Relaxed structures: P63/mmc V2AlC(0001) on I41/amd TiO2(101)

8 cells of V2AlC(0001) on 3 of TiO2(101), with [4-510] along [1-3-1]; the film is strained by +2.7% and −1.4% in the plane and −0.4% along its normal. The learned potential PET-MAD placed the film on the substrate, for up to three pairs of terminations. DFT then relaxed up to 6 Å on each side of the interface, with the rest of the substrate held and the rest of the film rigid, and the same atoms of each slab alone.

The strained slab of P63/mmc V2AlC(0001) alone (16 Al, 16 C and 32 V atoms), relaxed in r2SCAN+rVV10:
64
Lattice="-5.678 -5.1208 0 5.678 -5.1208 0 0 0 24" pbc="T T F"
V 0.47 -8.272 6.539
V -3.789 -5.711 6.539
V -0.95 -5.711 6.539
V 1.889 -5.711 6.539
V 4.728 -5.711 6.539
V -2.369 -3.151 6.539
V 0.47 -3.151 6.539
V 3.309 -3.151 6.539
C -0.95 -9.139 7.571
C -2.369 -6.579 7.571
C 0.47 -6.579 7.571
C 3.309 -6.579 7.571
C -3.789 -4.019 7.571
C -0.95 -4.019 7.571
C 1.889 -4.019 7.571
C 0.47 -1.458 7.571
V -0.95 -7.446 8.717
V 1.889 -7.446 8.717
V -5.208 -4.886 8.717
V -2.369 -4.886 8.717
V 0.47 -4.886 8.717
V 3.309 -4.886 8.717
V -0.95 -2.325 8.717
V 1.889 -2.325 8.717
Al 0.47 -8.314 10.874
Al -3.789 -5.753 10.874
Al -0.95 -5.753 10.874
Al 1.889 -5.753 10.874
Al 4.728 -5.753 10.874
Al -2.369 -3.193 10.874
Al 0.47 -3.193 10.874
Al 3.309 -3.193 10.874
V -0.947 -7.442 13.017
V 1.892 -7.442 13.017
V -5.206 -4.882 13.017
V -2.367 -4.882 13.017
V 0.472 -4.882 13.017
V 3.311 -4.882 13.017
V -0.947 -2.322 13.017
V 1.892 -2.322 13.017
C -0.947 -9.147 14.142
C -2.367 -6.586 14.142
C 0.472 -6.586 14.142
C 3.311 -6.586 14.142
C -3.786 -4.026 14.142
C -0.947 -4.026 14.142
C 1.892 -4.026 14.142
C 0.472 -1.466 14.142
V 0.473 -8.29 15.257
V -3.786 -5.729 15.257
V -0.947 -5.729 15.257
V 1.892 -5.729 15.257
V 4.731 -5.729 15.257
V -2.366 -3.169 15.257
V 0.473 -3.169 15.257
V 3.312 -3.169 15.257
Al -0.944 -7.43 17.456
Al 1.895 -7.43 17.456
Al -5.203 -4.87 17.456
Al -2.364 -4.87 17.456
Al 0.475 -4.87 17.456
Al 3.314 -4.87 17.456
Al -0.944 -2.309 17.456
Al 1.895 -2.309 17.456
